Relaxed crystal structures

Ho6SbO12 (R-3), relaxed in r2SCAN:
{"group": "R-3", "cell": {"a": 9.745, "c": 9.232}, "sites": [["Ho", "18f", 0.0478, 0.2588, 0.6493], ["Sb", "3a", 0, 0, 0], ["O", "18f", 0.0357, 0.2225, 0.4003], ["O", "18f", 0.0408, 0.1933, 0.8889]]}

Bi6RuO12 (R-3), relaxed in r2SCAN:
{"group": "R-3", "cell": {"a": 10.278, "c": 9.338}, "sites": [["Bi", "18f", 0.0493, 0.2441, 0.6593], ["Ru", "3a", 0, 0, 0], ["O", "18f", 0.0403, 0.2041, 0.3881], ["O", "18f", 0.0466, 0.1762, 0.8861]]}

Ho6OsO12 (R-3), relaxed in r2SCAN:
{"group": "R-3", "cell": {"a": 9.704, "c": 9.254}, "sites": [["Ho", "18f", 0.0417, 0.2542, 0.6435], ["Os", "3a", 0, 0, 0], ["O", "18f", 0.0324, 0.223, 0.4002], ["O", "18f", 0.0384, 0.185, 0.8884]]}

Sc7Cl12 (R-3), relaxed in r2SCAN:
{"group": "R-3", "cell": {"a": 13.03, "c": 8.938}, "sites": [["Sc", "3a", 0, 0, 0], ["Sc", "18f", 0.0437, 0.1618, 0.3538], ["Cl", "18f", 0.0221, 0.5853, 0.1599], ["Cl", "18f", 0.0497, 0.1786, 0.8335]]}

MnPd12Cu6 (R-3), relaxed in r2SCAN:
{"group": "R-3", "cell": {"a": 11.778, "c": 6.622}, "sites": [["Mn", "3a", 0, 0, 0], ["Pd", "18f", 0.0137, 0.1414, 0.6648], ["Pd", "18f", 0.0671, 0.5602, 0.6709], ["Cu", "18f", 0.0343, 0.2808, 0.3296]]}

Ho6RuO12 (R-3), relaxed in r2SCAN:
{"group": "R-3", "cell": {"a": 9.679, "c": 9.259}, "sites": [["Ho", "18f", 0.0428, 0.2553, 0.6438], ["Ru", "3a", 0, 0, 0], ["O", "18f", 0.033, 0.2233, 0.4005], ["O", "18f", 0.0395, 0.1855, 0.8883]]}
